Relaxed structures from a DFT study of hexafluoroacetylacetone (enol) adsorbed on hydroxylated wurtzite ZnO(10-10), with 3.0 terminal OH, 3.0 bridging OH and 3.0 H2O per nm²

They can include metastable forms and reference structures, such as a clean host or a free molecule. Learned potentials proposed many of the starting structures, and made any amorphous part.

A slab (C5F6H34O82Zn64), relaxed in r2SCAN+rVV10 with the first 88 atoms held:
191
Lattice="12.9027 0 0 0 10.3924 0 0 0 35" pbc="T T F"
H 1.854 4.167 5.003
H 8.318 4.17 5.008
H 1.847 9.373 5
H 8.319 9.37 5.009
H 6.069 4.037 5.57
H 12.515 4.037 5.569
H 6.075 9.238 5.571
H 12.517 9.236 5.568
O 1.286 4.003 5.761
O 5.088 4.026 5.765
O 7.744 4.007 5.762
O 11.533 4.026 5.764
O 1.282 9.206 5.76
O 5.092 9.226 5.764
O 7.747 9.205 5.763
O 11.533 9.224 5.76
H 4.942 3.122 6.176
H 11.389 3.121 6.174
H 4.946 8.321 6.171
H 11.388 8.32 6.169
H 1.544 2.453 6.562
H 7.999 2.456 6.565
H 1.546 7.647 6.561
H 8.002 7.651 6.565
O 4.84 1.925 7.349
O 11.291 1.925 7.347
Zn 1.596 5.087 7.326
Zn 8.048 5.091 7.327
O 4.841 7.121 7.347
O 11.292 7.121 7.347
Zn 1.595 10.286 7.326
Zn 8.048 10.287 7.33
Zn 4.858 0.016 7.388
Zn 11.307 0.016 7.384
O 1.598 1.899 7.387
O 8.049 1.902 7.389
Zn 4.857 5.213 7.388
Zn 11.308 5.212 7.388
O 1.599 7.095 7.386
O 8.051 7.097 7.39
Zn 3.285 2.573 8.286
Zn 6.37 2.577 8.334
Zn 9.738 2.574 8.288
Zn 12.822 2.575 8.333
O 3.223 4.545 8.29
O 9.675 4.546 8.292
Zn 3.287 7.769 8.285
Zn 6.372 7.772 8.333
Zn 9.739 7.77 8.288
Zn 12.823 7.772 8.332
O 3.223 9.742 8.289
O 9.676 9.742 8.292
O 0.008 4.541 8.365
O 6.46 4.542 8.366
O 0.007 9.737 8.365
O 6.46 9.737 8.367
O 3.217 1.942 10.145
O 9.669 1.943 10.146
O 3.217 7.139 10.144
O 9.669 7.139 10.147
O 0 1.941 10.18
O 6.451 1.942 10.181
Zn 0.002 5.164 10.217
Zn 3.221 5.161 10.169
Zn 6.453 5.164 10.218
Zn 9.673 5.161 10.171
O 0 7.138 10.18
O 6.451 7.138 10.181
Zn 0.001 10.359 10.217
Zn 3.221 10.357 10.169
Zn 6.452 10.36 10.218
Zn 9.673 10.357 10.171
Zn 1.617 2.58 11.08
Zn 4.825 2.575 11.082
Zn 8.068 2.58 11.08
Zn 11.278 2.576 11.082
O 1.624 4.546 11.136
O 4.824 4.545 11.131
O 8.075 4.546 11.136
O 11.277 4.545 11.132
Zn 1.617 7.777 11.079
Zn 4.826 7.771 11.081
Zn 8.068 7.777 11.08
Zn 11.279 7.772 11.082
O 1.623 9.742 11.136
O 4.824 9.74 11.131
O 8.075 9.743 11.136
O 11.276 9.74 11.132
O 1.598 1.964 12.952
O 4.844 1.962 12.958
O 8.05 1.961 12.952
O 11.295 1.959 12.955
Zn 1.607 5.191 12.989
Zn 4.839 5.184 12.982
Zn 8.057 5.188 12.99
Zn 11.293 5.183 12.983
O 1.597 7.16 12.952
O 4.839 7.156 12.954
O 8.046 7.158 12.952
O 11.293 7.155 12.956
Zn 1.609 10.387 12.989
Zn 4.84 10.382 12.983
Zn 8.058 10.384 12.991
Zn 11.292 10.38 12.984
Zn 3.217 2.586 13.872
Zn 6.454 2.576 13.922
Zn 9.668 2.579 13.879
Zn 12.899 2.582 13.915
O 0.002 4.56 13.929
O 3.221 4.559 13.906
O 6.449 4.554 13.926
O 9.673 4.552 13.896
Zn 3.216 7.783 13.874
Zn 6.445 7.779 13.913
Zn 9.666 7.778 13.875
Zn 12.898 7.777 13.915
O 9.674 9.749 13.899
O 0.004 9.754 13.925
O 3.222 9.756 13.907
O 6.449 9.756 13.929
O 3.211 1.965 15.722
O 9.666 1.96 15.725
Zn 3.297 5.199 15.749
Zn 9.756 5.179 15.742
O 9.658 7.142 15.72
O 3.211 7.164 15.725
Zn 9.749 10.386 15.748
Zn 3.305 0 15.752
O 6.452 1.966 15.803
O 12.898 1.967 15.792
Zn 6.372 5.185 15.782
Zn 12.831 5.188 15.79
O 6.431 7.156 15.786
O 12.892 7.161 15.793
Zn 6.387 10.383 15.792
Zn 12.832 10.387 15.781
Zn 4.818 2.639 16.681
Zn 11.266 2.631 16.709
O 1.619 4.519 16.692
O 8.069 4.502 16.661
O 11.284 4.542 16.739
O 4.825 4.551 16.749
Zn 8.066 7.691 16.745
Zn 4.814 7.847 16.698
Zn 11.256 7.825 16.696
O 1.619 9.719 16.689
O 8.07 9.687 16.666
O 11.286 9.732 16.725
Zn 1.619 2.514 16.754
Zn 8.08 2.492 16.794
Zn 1.614 7.713 16.75
O 4.833 9.756 16.752
H 8.089 5.019 17.499
H 1.671 5.071 17.517
H 1.665 10.268 17.515
H 8.137 10.255 17.492
H 11.217 0.536 17.906
H 11.144 5.736 17.918
H 4.716 5.758 17.893
H 4.728 0.593 17.953
O 8.425 1.298 18.279
O 1.928 1.438 18.324
O 11.061 1.435 18.323
O 4.551 1.498 18.343
O 1.935 6.631 18.311
O 10.998 6.643 18.322
O 4.569 6.655 18.323
O 8.3 6.648 18.355
H 10.073 1.42 18.501
H 3.556 1.49 18.503
H 3.576 6.666 18.493
H 10.023 6.665 18.525
H 7.863 1.52 19.026
H 1.368 1.614 19.085
H 1.39 6.793 19.085
H 7.752 6.957 19.083
O 6.826 3.506 19.267
F 9.482 4.063 19.311
H 5.177 3.632 19.505
O 4.463 4.097 20.035
C 7.25 4.29 20.127
C 8.765 4.277 20.415
C 5.062 4.934 20.833
C 6.414 5.102 20.94
F 9.187 5.408 20.989
F 3.076 6.19 21.034
F 9.015 3.264 21.267
C 4.088 5.675 21.734
H 6.824 5.798 21.653
F 4.694 6.667 22.394
F 3.575 4.825 22.637

A slab (C5F6H34O82Zn64), relaxed in r2SCAN+rVV10 with the first 88 atoms held:
191
Lattice="12.9027 0 0 0 10.3924 0 0 0 35" pbc="T T F"
H 1.854 4.167 5.003
H 8.318 4.17 5.008
H 1.847 9.373 5
H 8.319 9.37 5.009
H 6.069 4.037 5.57
H 12.515 4.037 5.569
H 6.075 9.238 5.571
H 12.517 9.236 5.568
O 1.286 4.003 5.761
O 5.088 4.026 5.765
O 7.744 4.007 5.762
O 11.533 4.026 5.764
O 1.282 9.206 5.76
O 5.092 9.226 5.764
O 7.747 9.205 5.763
O 11.533 9.224 5.76
H 4.942 3.122 6.176
H 11.389 3.121 6.174
H 4.946 8.321 6.171
H 11.388 8.32 6.169
H 1.544 2.453 6.562
H 7.999 2.456 6.565
H 1.546 7.647 6.561
H 8.002 7.651 6.565
O 4.84 1.925 7.349
O 11.291 1.925 7.347
Zn 1.596 5.087 7.326
Zn 8.048 5.091 7.327
O 4.841 7.121 7.347
O 11.292 7.121 7.347
Zn 1.595 10.286 7.326
Zn 8.048 10.287 7.33
Zn 4.858 0.016 7.388
Zn 11.307 0.016 7.384
O 1.598 1.899 7.387
O 8.049 1.902 7.389
Zn 4.857 5.213 7.388
Zn 11.308 5.212 7.388
O 1.599 7.095 7.386
O 8.051 7.097 7.39
Zn 3.285 2.573 8.286
Zn 6.37 2.577 8.334
Zn 9.738 2.574 8.288
Zn 12.822 2.575 8.333
O 3.223 4.545 8.29
O 9.675 4.546 8.292
Zn 3.287 7.769 8.285
Zn 6.372 7.772 8.333
Zn 9.739 7.77 8.288
Zn 12.823 7.772 8.332
O 3.223 9.742 8.289
O 9.676 9.742 8.292
O 0.008 4.541 8.365
O 6.46 4.542 8.366
O 0.007 9.737 8.365
O 6.46 9.737 8.367
O 3.217 1.942 10.145
O 9.669 1.943 10.146
O 3.217 7.139 10.144
O 9.669 7.139 10.147
O 0 1.941 10.18
O 6.451 1.942 10.181
Zn 0.002 5.164 10.217
Zn 3.221 5.161 10.169
Zn 6.453 5.164 10.218
Zn 9.673 5.161 10.171
O 0 7.138 10.18
O 6.451 7.138 10.181
Zn 0.001 10.359 10.217
Zn 3.221 10.357 10.169
Zn 6.452 10.36 10.218
Zn 9.673 10.357 10.171
Zn 1.617 2.58 11.08
Zn 4.825 2.575 11.082
Zn 8.068 2.58 11.08
Zn 11.278 2.576 11.082
O 1.624 4.546 11.136
O 4.824 4.545 11.131
O 8.075 4.546 11.136
O 11.277 4.545 11.132
Zn 1.617 7.777 11.079
Zn 4.826 7.771 11.081
Zn 8.068 7.777 11.08
Zn 11.279 7.772 11.082
O 1.623 9.742 11.136
O 4.824 9.74 11.131
O 8.075 9.743 11.136
O 11.276 9.74 11.132
O 1.595 1.962 12.952
O 4.842 1.957 12.956
O 8.047 1.964 12.954
O 11.29 1.959 12.954
Zn 1.608 5.188 12.99
Zn 4.843 5.183 12.983
Zn 8.059 5.19 12.989
Zn 11.29 5.186 12.983
O 1.599 7.157 12.951
O 4.846 7.155 12.955
O 8.048 7.16 12.952
O 11.295 7.158 12.957
Zn 1.607 10.386 12.989
Zn 4.841 10.378 12.985
Zn 8.056 10.387 12.99
Zn 11.291 10.38 12.984
Zn 3.216 2.58 13.876
Zn 6.445 2.579 13.918
Zn 9.667 2.586 13.874
Zn 12.896 2.583 13.91
O 3.224 4.552 13.898
O 6.455 4.557 13.928
O 9.673 4.559 13.907
O 12.901 4.56 13.925
Zn 0.002 7.774 13.916
Zn 3.219 7.777 13.874
Zn 6.449 7.777 13.92
Zn 9.667 7.781 13.873
O 3.22 9.749 13.901
O 0.001 9.752 13.925
O 6.452 9.755 13.933
O 9.671 9.754 13.904
Zn 9.747 0.002 15.747
O 3.205 1.946 15.72
O 9.66 1.967 15.724
Zn 3.302 5.189 15.745
O 3.219 7.155 15.72
O 9.663 7.159 15.721
Zn 3.298 10.375 15.749
O 6.439 1.963 15.796
O 12.885 1.963 15.784
Zn 6.381 5.19 15.786
Zn 9.756 5.194 15.753
Zn 12.835 5.187 15.787
O 6.45 7.163 15.798
O 12.901 7.163 15.796
Zn 6.378 10.382 15.795
Zn 12.833 10.385 15.781
Zn 1.614 2.508 16.742
Zn 4.803 2.626 16.703
Zn 11.265 2.644 16.7
O 1.619 4.502 16.663
O 4.834 4.534 16.728
O 8.07 4.523 16.693
O 11.285 4.554 16.748
Zn 4.817 7.826 16.71
Zn 11.265 7.838 16.68
O 1.612 9.697 16.688
O 4.828 9.736 16.742
O 8.071 9.713 16.694
O 11.283 9.747 16.736
Zn 8.064 2.519 16.751
Zn 1.631 7.686 16.771
Zn 8.075 7.707 16.764
H 1.682 5.071 17.488
H 8.122 5.071 17.52
H 1.649 10.242 17.513
H 8.127 10.259 17.521
H 4.692 0.538 17.925
H 11.16 0.541 17.88
H 4.753 5.733 17.912
H 11.193 5.777 17.94
O 1.861 1.45 18.333
O 4.542 1.444 18.328
O 8.399 1.441 18.309
O 11.011 1.438 18.314
O 1.957 6.518 18.276
O 4.595 6.633 18.324
O 8.405 6.628 18.326
O 11.033 6.683 18.335
H 3.564 1.463 18.524
H 10.011 1.458 18.465
H 3.607 6.623 18.499
H 10.04 6.69 18.509
H 1.392 6.717 19.027
H 7.875 1.6 19.099
H 1.287 1.693 19.065
H 7.872 6.821 19.102
F 2.747 9.231 19.458
O 0.167 8.389 19.627
H 12.063 8.414 19.583
O 10.71 9.24 20.061
C 0.558 9.417 20.345
C 2.057 9.418 20.59
C 11.215 10.156 20.708
C 12.625 10.338 20.89
F 9.022 0.602 21.11
F 2.461 0.167 21.15
F 10.662 2.011 21.295
F 2.368 8.408 21.42
C 10.293 0.735 21.473
H 0.109 0.763 21.48
F 10.384 0.467 22.791

A slab (C5F6H34O82Zn64), relaxed in r2SCAN+rVV10 with the first 88 atoms held:
191
Lattice="12.9027 0 0 0 10.3924 0 0 0 35" pbc="T T F"
H 1.854 4.167 5.003
H 8.318 4.17 5.008
H 1.847 9.373 5
H 8.319 9.37 5.009
H 6.069 4.037 5.57
H 12.515 4.037 5.569
H 6.075 9.238 5.571
H 12.517 9.236 5.568
O 1.286 4.003 5.761
O 5.088 4.026 5.765
O 7.744 4.007 5.762
O 11.533 4.026 5.764
O 1.282 9.206 5.76
O 5.092 9.226 5.764
O 7.747 9.205 5.763
O 11.533 9.224 5.76
H 4.942 3.122 6.176
H 11.389 3.121 6.174
H 4.946 8.321 6.171
H 11.388 8.32 6.169
H 1.544 2.453 6.562
H 7.999 2.456 6.565
H 1.546 7.647 6.561
H 8.002 7.651 6.565
O 4.84 1.925 7.349
O 11.291 1.925 7.347
Zn 1.596 5.087 7.326
Zn 8.048 5.091 7.327
O 4.841 7.121 7.347
O 11.292 7.121 7.347
Zn 1.595 10.286 7.326
Zn 8.048 10.287 7.33
Zn 4.858 0.016 7.388
Zn 11.307 0.016 7.384
O 1.598 1.899 7.387
O 8.049 1.902 7.389
Zn 4.857 5.213 7.388
Zn 11.308 5.212 7.388
O 1.599 7.095 7.386
O 8.051 7.097 7.39
Zn 3.285 2.573 8.286
Zn 6.37 2.577 8.334
Zn 9.738 2.574 8.288
Zn 12.822 2.575 8.333
O 3.223 4.545 8.29
O 9.675 4.546 8.292
Zn 3.287 7.769 8.285
Zn 6.372 7.772 8.333
Zn 9.739 7.77 8.288
Zn 12.823 7.772 8.332
O 3.223 9.742 8.289
O 9.676 9.742 8.292
O 0.008 4.541 8.365
O 6.46 4.542 8.366
O 0.007 9.737 8.365
O 6.46 9.737 8.367
O 3.217 1.942 10.145
O 9.669 1.943 10.146
O 3.217 7.139 10.144
O 9.669 7.139 10.147
O 0 1.941 10.18
O 6.451 1.942 10.181
Zn 0.002 5.164 10.217
Zn 3.221 5.161 10.169
Zn 6.453 5.164 10.218
Zn 9.673 5.161 10.171
O 0 7.138 10.18
O 6.451 7.138 10.181
Zn 0.001 10.359 10.217
Zn 3.221 10.357 10.169
Zn 6.452 10.36 10.218
Zn 9.673 10.357 10.171
Zn 1.617 2.58 11.08
Zn 4.825 2.575 11.082
Zn 8.068 2.58 11.08
Zn 11.278 2.576 11.082
O 1.624 4.546 11.136
O 4.824 4.545 11.131
O 8.075 4.546 11.136
O 11.277 4.545 11.132
Zn 1.617 7.777 11.079
Zn 4.826 7.771 11.081
Zn 8.068 7.777 11.08
Zn 11.279 7.772 11.082
O 1.623 9.742 11.136
O 4.824 9.74 11.131
O 8.075 9.743 11.136
O 11.276 9.74 11.132
O 1.598 1.964 12.953
O 4.84 1.96 12.957
O 8.046 1.961 12.951
O 11.294 1.962 12.959
Zn 1.609 5.19 12.99
Zn 4.838 5.182 12.983
Zn 8.059 5.188 12.99
Zn 11.294 5.184 12.984
O 1.6 7.159 12.951
O 4.84 7.154 12.955
O 8.048 7.157 12.952
O 11.298 7.156 12.956
Zn 1.609 10.388 12.988
Zn 4.837 10.38 12.983
Zn 8.057 10.384 12.989
Zn 11.294 10.382 12.983
Zn -0.001 2.585 13.915
Zn 3.217 2.584 13.881
Zn 6.447 2.577 13.92
Zn 9.663 2.582 13.873
O 0.002 4.562 13.933
O 3.22 4.557 13.907
O 6.452 4.555 13.922
O 9.675 4.555 13.903
Zn 0.002 7.779 13.914
Zn 3.218 7.779 13.879
Zn 6.447 7.775 13.914
Zn 9.669 7.779 13.869
O 0.003 9.757 13.929
O 3.219 9.752 13.906
O 6.449 9.752 13.921
O 9.675 9.751 13.896
O 3.207 1.959 15.729
O 9.652 1.963 15.723
Zn 9.757 5.184 15.749
O 9.671 7.148 15.716
O 3.211 7.157 15.726
Zn 9.741 10.387 15.741
Zn 12.84 0.001 15.785
O 6.445 1.962 15.795
O 12.897 1.974 15.795
Zn 3.299 5.192 15.755
Zn 6.371 5.182 15.78
Zn 12.841 5.194 15.792
O 0 7.167 15.793
O 6.445 7.152 15.789
Zn 3.299 10.387 15.752
Zn 6.381 10.381 15.782
Zn 4.816 2.629 16.706
Zn 11.255 2.634 16.676
O 1.618 4.518 16.697
O 4.83 4.537 16.738
O 8.065 4.504 16.666
O 11.291 4.549 16.748
Zn 8.076 7.696 16.741
Zn 4.818 7.826 16.702
Zn 11.27 7.854 16.675
O 1.617 9.714 16.699
O 4.832 9.735 16.733
O 8.067 9.692 16.657
O 11.283 9.759 16.729
Zn 1.622 2.515 16.768
Zn 8.069 2.497 16.786
Zn 1.625 7.707 16.768
H 8.104 4.995 17.516
H 1.673 5.076 17.521
H 1.665 10.268 17.523
H 8.108 10.261 17.484
H 4.731 0.537 17.913
H 11.178 0.555 17.907
H 4.745 5.739 17.925
H 11.156 5.782 17.878
O 8.326 1.304 18.285
O 1.926 1.431 18.332
O 4.586 1.44 18.326
O 11.011 1.456 18.319
O 1.941 6.614 18.321
O 4.595 6.644 18.328
O 11.017 6.679 18.306
O 8.384 6.695 18.365
H 10.028 1.448 18.497
H 3.604 1.455 18.519
H 3.611 6.651 18.518
H 10.029 6.718 18.487
H 7.751 1.468 19.036
H 1.371 1.616 19.094
H 1.373 6.753 19.083
H 7.814 6.967 19.089
O 9.608 3.829 19.185
H 11.273 3.929 19.311
F 7 4.166 19.504
O 12.035 4.274 19.864
C 9.264 4.445 20.195
C 7.763 4.472 20.551
C 11.506 4.932 20.861
F 7.381 5.667 21.027
C 10.171 5.063 21.106
F 0.335 6.506 21.069
F 7.532 3.559 21.513
C 12.559 5.566 21.75
H 9.821 5.618 21.961
F 0.536 4.65 22.167
F 12.016 6.148 22.821

A slab (C5F6H34O82Zn64), relaxed in r2SCAN+rVV10 with the first 88 atoms held:
191
Lattice="12.9027 0 0 0 10.3924 0 0 0 35" pbc="T T F"
H 1.854 4.167 5.003
H 8.318 4.17 5.008
H 1.847 9.373 5
H 8.319 9.37 5.009
H 6.069 4.037 5.57
H 12.515 4.037 5.569
H 6.075 9.238 5.571
H 12.517 9.236 5.568
O 1.286 4.003 5.761
O 5.088 4.026 5.765
O 7.744 4.007 5.762
O 11.533 4.026 5.764
O 1.282 9.206 5.76
O 5.092 9.226 5.764
O 7.747 9.205 5.763
O 11.533 9.224 5.76
H 4.942 3.122 6.176
H 11.389 3.121 6.174
H 4.946 8.321 6.171
H 11.388 8.32 6.169
H 1.544 2.453 6.562
H 7.999 2.456 6.565
H 1.546 7.647 6.561
H 8.002 7.651 6.565
O 4.84 1.925 7.349
O 11.291 1.925 7.347
Zn 1.596 5.087 7.326
Zn 8.048 5.091 7.327
O 4.841 7.121 7.347
O 11.292 7.121 7.347
Zn 1.595 10.286 7.326
Zn 8.048 10.287 7.33
Zn 4.858 0.016 7.388
Zn 11.307 0.016 7.384
O 1.598 1.899 7.387
O 8.049 1.902 7.389
Zn 4.857 5.213 7.388
Zn 11.308 5.212 7.388
O 1.599 7.095 7.386
O 8.051 7.097 7.39
Zn 3.285 2.573 8.286
Zn 6.37 2.577 8.334
Zn 9.738 2.574 8.288
Zn 12.822 2.575 8.333
O 3.223 4.545 8.29
O 9.675 4.546 8.292
Zn 3.287 7.769 8.285
Zn 6.372 7.772 8.333
Zn 9.739 7.77 8.288
Zn 12.823 7.772 8.332
O 3.223 9.742 8.289
O 9.676 9.742 8.292
O 0.008 4.541 8.365
O 6.46 4.542 8.366
O 0.007 9.737 8.365
O 6.46 9.737 8.367
O 3.217 1.942 10.145
O 9.669 1.943 10.146
O 3.217 7.139 10.144
O 9.669 7.139 10.147
O 0 1.941 10.18
O 6.451 1.942 10.181
Zn 0.002 5.164 10.217
Zn 3.221 5.161 10.169
Zn 6.453 5.164 10.218
Zn 9.673 5.161 10.171
O 0 7.138 10.18
O 6.451 7.138 10.181
Zn 0.001 10.359 10.217
Zn 3.221 10.357 10.169
Zn 6.452 10.36 10.218
Zn 9.673 10.357 10.171
Zn 1.617 2.58 11.08
Zn 4.825 2.575 11.082
Zn 8.068 2.58 11.08
Zn 11.278 2.576 11.082
O 1.624 4.546 11.136
O 4.824 4.545 11.131
O 8.075 4.546 11.136
O 11.277 4.545 11.132
Zn 1.617 7.777 11.079
Zn 4.826 7.771 11.081
Zn 8.068 7.777 11.08
Zn 11.279 7.772 11.082
O 1.623 9.742 11.136
O 4.824 9.74 11.131
O 8.075 9.743 11.136
O 11.276 9.74 11.132
O 1.601 1.959 12.953
O 4.845 1.961 12.962
O 8.043 1.965 12.957
O 11.287 1.957 12.952
Zn 1.599 5.193 12.985
Zn 4.842 5.186 12.982
Zn 8.068 5.195 12.985
Zn 11.287 5.189 12.984
O 1.593 7.162 12.951
O 4.841 7.161 12.961
O 8.053 7.164 12.952
O 11.293 7.161 12.959
Zn 1.604 10.383 12.988
Zn 4.838 10.383 12.981
Zn 8.069 10.39 12.983
Zn 11.29 10.377 12.986
Zn 3.216 2.582 13.881
Zn 6.448 2.587 13.925
Zn 9.668 2.586 13.881
Zn 12.895 2.583 13.907
O 3.219 4.551 13.88
O 6.46 4.56 13.915
O 9.671 4.558 13.905
O 12.899 4.559 13.916
Zn 3.208 7.778 13.874
Zn 6.455 7.775 13.913
Zn 9.672 7.783 13.889
Zn 12.899 7.774 13.932
O 0.001 9.753 13.924
O 3.226 9.753 13.915
O 6.452 9.756 13.924
O 9.67 9.757 13.912
Zn 3.21 0.015 15.744
Zn 6.488 0.028 15.749
O 3.213 1.954 15.738
O 9.652 1.963 15.724
Zn 3.27 5.179 15.726
O 3.183 7.154 15.721
O 9.657 7.156 15.73
Zn 9.759 0.002 15.765
O 6.438 1.975 15.821
O 12.886 1.958 15.774
Zn 6.411 5.184 15.774
Zn 9.751 5.194 15.755
Zn 12.828 5.191 15.78
O -0.001 7.161 15.803
O 6.464 7.166 15.792
Zn 12.809 10.385 15.785
O 1.609 4.502 16.65
O 4.856 9.665 16.608
Zn 11.264 2.629 16.705
Zn 4.804 2.652 16.713
O 8.072 4.517 16.703
O 11.283 4.535 16.724
O 4.833 4.565 16.675
Zn 4.802 7.67 16.687
Zn 11.268 7.819 16.718
O 1.586 9.695 16.668
O 8.078 9.707 16.703
O 11.279 9.726 16.739
Zn 1.59 2.518 16.755
Zn 8.083 2.521 16.798
Zn 1.616 7.696 16.824
Zn 8.083 7.709 16.795
H 1.662 5.077 17.479
H 8.117 5.079 17.527
H 1.672 10.144 17.542
H 8.132 10.264 17.531
H 4.896 9.856 17.576
H 11.22 0.55 17.942
H 4.722 5.66 17.919
H 11.189 5.726 17.919
O 8.454 1.41 18.308
O 1.9 1.503 18.345
O 11.07 1.459 18.329
O 1.896 6.471 18.284
O 4.569 6.564 18.333
O 8.381 6.591 18.326
O 11.039 6.629 18.326
H 10.084 1.459 18.526
O 4.421 1.928 18.524
H 3.586 6.57 18.516
H 10.056 6.635 18.519
H 3.424 1.711 18.59
H 4.926 1.128 18.783
O 3.267 9.223 18.776
O 5.941 10.116 19.024
H 7.867 1.427 19.07
H 1.31 1.671 19.085
H 1.343 6.605 19.059
H 7.877 6.807 19.115
F 1.01 8.888 20.031
C 3.385 9.108 20.001
C 5.75 9.666 20.19
F 7.949 8.848 20.444
C 2.106 8.746 20.791
C 4.564 9.238 20.765
C 7.028 9.637 21.039
F 7.565 0.479 21.124
F 2.143 7.461 21.207
H 4.543 8.986 21.815
F 1.952 9.514 21.879
F 6.853 9.186 22.283

A slab (C5F6H34O82Zn64), relaxed in r2SCAN+rVV10 with the first 88 atoms held:
191
Lattice="12.9027 0 0 0 10.3924 0 0 0 35" pbc="T T F"
H 1.854 4.167 5.003
H 8.318 4.17 5.008
H 1.847 9.373 5
H 8.319 9.37 5.009
H 6.069 4.037 5.57
H 12.515 4.037 5.569
H 6.075 9.238 5.571
H 12.517 9.236 5.568
O 1.286 4.003 5.761
O 5.088 4.026 5.765
O 7.744 4.007 5.762
O 11.533 4.026 5.764
O 1.282 9.206 5.76
O 5.092 9.226 5.764
O 7.747 9.205 5.763
O 11.533 9.224 5.76
H 4.942 3.122 6.176
H 11.389 3.121 6.174
H 4.946 8.321 6.171
H 11.388 8.32 6.169
H 1.544 2.453 6.562
H 7.999 2.456 6.565
H 1.546 7.647 6.561
H 8.002 7.651 6.565
O 4.84 1.925 7.349
O 11.291 1.925 7.347
Zn 1.596 5.087 7.326
Zn 8.048 5.091 7.327
O 4.841 7.121 7.347
O 11.292 7.121 7.347
Zn 1.595 10.286 7.326
Zn 8.048 10.287 7.33
Zn 4.858 0.016 7.388
Zn 11.307 0.016 7.384
O 1.598 1.899 7.387
O 8.049 1.902 7.389
Zn 4.857 5.213 7.388
Zn 11.308 5.212 7.388
O 1.599 7.095 7.386
O 8.051 7.097 7.39
Zn 3.285 2.573 8.286
Zn 6.37 2.577 8.334
Zn 9.738 2.574 8.288
Zn 12.822 2.575 8.333
O 3.223 4.545 8.29
O 9.675 4.546 8.292
Zn 3.287 7.769 8.285
Zn 6.372 7.772 8.333
Zn 9.739 7.77 8.288
Zn 12.823 7.772 8.332
O 3.223 9.742 8.289
O 9.676 9.742 8.292
O 0.008 4.541 8.365
O 6.46 4.542 8.366
O 0.007 9.737 8.365
O 6.46 9.737 8.367
O 3.217 1.942 10.145
O 9.669 1.943 10.146
O 3.217 7.139 10.144
O 9.669 7.139 10.147
O 0 1.941 10.18
O 6.451 1.942 10.181
Zn 0.002 5.164 10.217
Zn 3.221 5.161 10.169
Zn 6.453 5.164 10.218
Zn 9.673 5.161 10.171
O 0 7.138 10.18
O 6.451 7.138 10.181
Zn 0.001 10.359 10.217
Zn 3.221 10.357 10.169
Zn 6.452 10.36 10.218
Zn 9.673 10.357 10.171
Zn 1.617 2.58 11.08
Zn 4.825 2.575 11.082
Zn 8.068 2.58 11.08
Zn 11.278 2.576 11.082
O 1.624 4.546 11.136
O 4.824 4.545 11.131
O 8.075 4.546 11.136
O 11.277 4.545 11.132
Zn 1.617 7.777 11.079
Zn 4.826 7.771 11.081
Zn 8.068 7.777 11.08
Zn 11.279 7.772 11.082
O 1.623 9.742 11.136
O 4.824 9.74 11.131
O 8.075 9.743 11.136
O 11.276 9.74 11.132
O 1.594 1.966 12.951
O 4.842 1.964 12.962
O 8.054 1.968 12.952
O 11.294 1.965 12.958
Zn 1.605 5.187 12.988
Zn 4.839 5.188 12.981
Zn 8.07 5.193 12.983
Zn 11.291 5.181 12.987
O 1.602 7.155 12.952
O 4.846 7.157 12.962
O 8.043 7.16 12.957
O 11.289 7.153 12.952
Zn 1.6 10.389 12.985
Zn 4.843 10.381 12.982
Zn 8.068 10.391 12.985
Zn 11.288 10.386 12.983
Zn 3.209 2.582 13.874
Zn 6.456 2.579 13.912
Zn 9.672 2.587 13.889
Zn 12.899 2.579 13.932
O 0.003 4.556 13.925
O 3.227 4.557 13.916
O 6.453 4.56 13.925
O 9.671 4.561 13.912
Zn 3.217 7.778 13.881
Zn 6.449 7.783 13.926
Zn 9.669 7.782 13.879
Zn 12.896 7.779 13.906
O 3.219 9.747 13.88
O 6.46 9.756 13.915
O 9.672 9.754 13.904
O 12.9 9.755 13.916
O 3.184 1.958 15.721
O 9.659 1.96 15.73
Zn 3.211 5.212 15.745
O 3.215 7.151 15.738
O 9.655 7.159 15.722
Zn 3.271 10.374 15.726
O 0.001 1.965 15.803
O 6.465 1.97 15.792
Zn 6.489 5.223 15.751
Zn 9.762 5.198 15.765
Zn 12.813 5.188 15.787
O 6.439 7.17 15.822
O 12.889 7.154 15.773
Zn 6.412 10.38 15.773
Zn 9.753 10.39 15.754
Zn 12.83 10.388 15.779
O 4.855 4.468 16.611
Zn 4.804 2.473 16.686
Zn 11.27 2.622 16.718
O 1.591 4.498 16.674
O 8.08 4.51 16.703
O 11.281 4.529 16.738
Zn 4.805 7.849 16.714
Zn 11.267 7.824 16.704
O 1.61 9.699 16.651
O 8.074 9.713 16.701
O 11.285 9.73 16.723
O 4.835 9.762 16.675
Zn 1.617 2.499 16.823
Zn 8.085 2.513 16.795
Zn 1.592 7.715 16.756
Zn 8.085 7.718 16.796
H 1.676 4.952 17.546
H 8.134 5.066 17.531
H 1.663 10.274 17.479
H 8.119 10.275 17.526
H 4.894 4.661 17.578
H 4.723 0.464 17.919
H 11.191 0.529 17.918
H 11.224 5.747 17.944
O 1.899 1.277 18.283
O 4.569 1.369 18.332
O 8.383 1.392 18.324
O 11.041 1.431 18.325
O 8.462 6.611 18.307
O 1.899 6.696 18.343
O 11.075 6.656 18.329
H 3.585 1.374 18.515
H 10.058 1.438 18.518
H 10.087 6.657 18.525
O 4.421 7.125 18.524
H 3.425 6.905 18.591
O 3.282 4.038 18.8
H 4.929 6.328 18.785
O 5.959 4.938 19.02
H 1.349 1.413 19.06
H 7.88 1.607 19.114
H 7.874 6.626 19.067
H 1.31 6.862 19.084
C 3.423 3.901 20.02
F 1.051 3.657 20.094
C 5.787 4.474 20.183
F 7.999 3.678 20.396
C 2.163 3.505 20.827
C 4.613 4.028 20.768
C 7.076 4.446 21.015
F 7.599 5.685 21.114
F 2.222 2.21 21.205
H 4.61 3.76 21.814
F 2.027 4.241 21.939
F 6.922 3.972 22.254
